Relaxed point defects in BaNiO2 (Cmcm)

Each is one defect in a periodic cell, named by the atoms that it adds and removes. Nearby atoms may have rearranged, and its site needn't be the most stable one. Unless it was free, the lattice is the bulk crystal's, which may come from another functional.

One interstitial F atom (Ba16FNi16O32, net moment 3 μB), relaxed in r2SCAN+U with the lattice free:
65
Lattice="-5.746 -9.2896 -0.0204 -5.7461 9.2897 0.0177 5.7446 -0.0201 -9.479" pbc="T T T"
Ni -2.891 -4.643 -9.474
Ni -2.856 4.647 -9.455
Ni 0 -0.012 -9.437
Ba 0 -6.132 -8.316
O -1.62 -3.915 -8.287
O 1.619 -3.915 -8.285
Ba -2.883 -1.478 -8.285
Ba 2.883 -1.478 -8.285
O -1.253 0.728 -8.251
O 1.253 0.729 -8.251
Ba 0 3.207 -8.264
O -1.602 5.371 -8.251
O -4.425 0.729 -8.159
O 4.424 0.728 -8.155
O 1.601 5.371 -8.25
Ni -2.876 -4.687 -7.108
Ni -5.746 -0.075 -7.081
Ni 0 -0.038 -7.095
Ni -2.871 4.603 -7.089
O -1.253 -0.834 -5.953
O 1.254 -0.834 -5.953
Ba -2.842 -7.896 -5.942
O -4.129 -5.451 -5.931
O -1.615 -5.452 -5.932
Ba -5.746 -3.285 -5.885
Ba 0 -3.309 -5.919
O -6.998 -0.821 -5.889
O -4.493 -0.821 -5.889
Ba -2.903 1.393 -5.923
O -4.131 3.837 -5.912
O -1.617 3.839 -5.913
Ni 0 -0.099 -4.782
Ni -2.872 -4.706 -4.746
Ni -5.745 -0.061 -4.708
Ni -2.874 4.583 -4.727
O -4.128 -3.944 -3.565
O -1.599 -3.942 -3.585
O -1.247 0.651 -3.628
O 1.248 0.651 -3.629
O -4.146 5.348 -3.566
Ba -2.904 -1.493 -3.521
O -7.003 0.709 -3.532
O -4.487 0.709 -3.532
Ba -5.746 3.168 -3.515
O -1.616 5.345 -3.547
Ba -2.84 7.797 -3.502
Ba 0.001 3.167 -3.422
Ni 0.001 -0.166 -2.472
Ni -2.855 -4.651 -2.374
Ni -2.889 4.639 -2.355
Ni -5.745 -0.002 -2.33
O -1.306 -0.866 -1.307
O -4.437 8.423 -1.29
O -7.386 -5.323 -1.18
O -4.104 -5.323 -1.179
O -7.354 3.879 -1.158
O -4.136 3.879 -1.157
Ba -5.745 6.04 -1.203
F -5.746 -7.554 -1.11
Ba -5.745 -3.215 -1.128
O -7.002 -0.728 -1.134
O -4.488 -0.728 -1.134
Ba -8.68 1.44 -1.142
Ba -2.81 1.441 -1.142
Ni -5.745 -9.256 -0.032
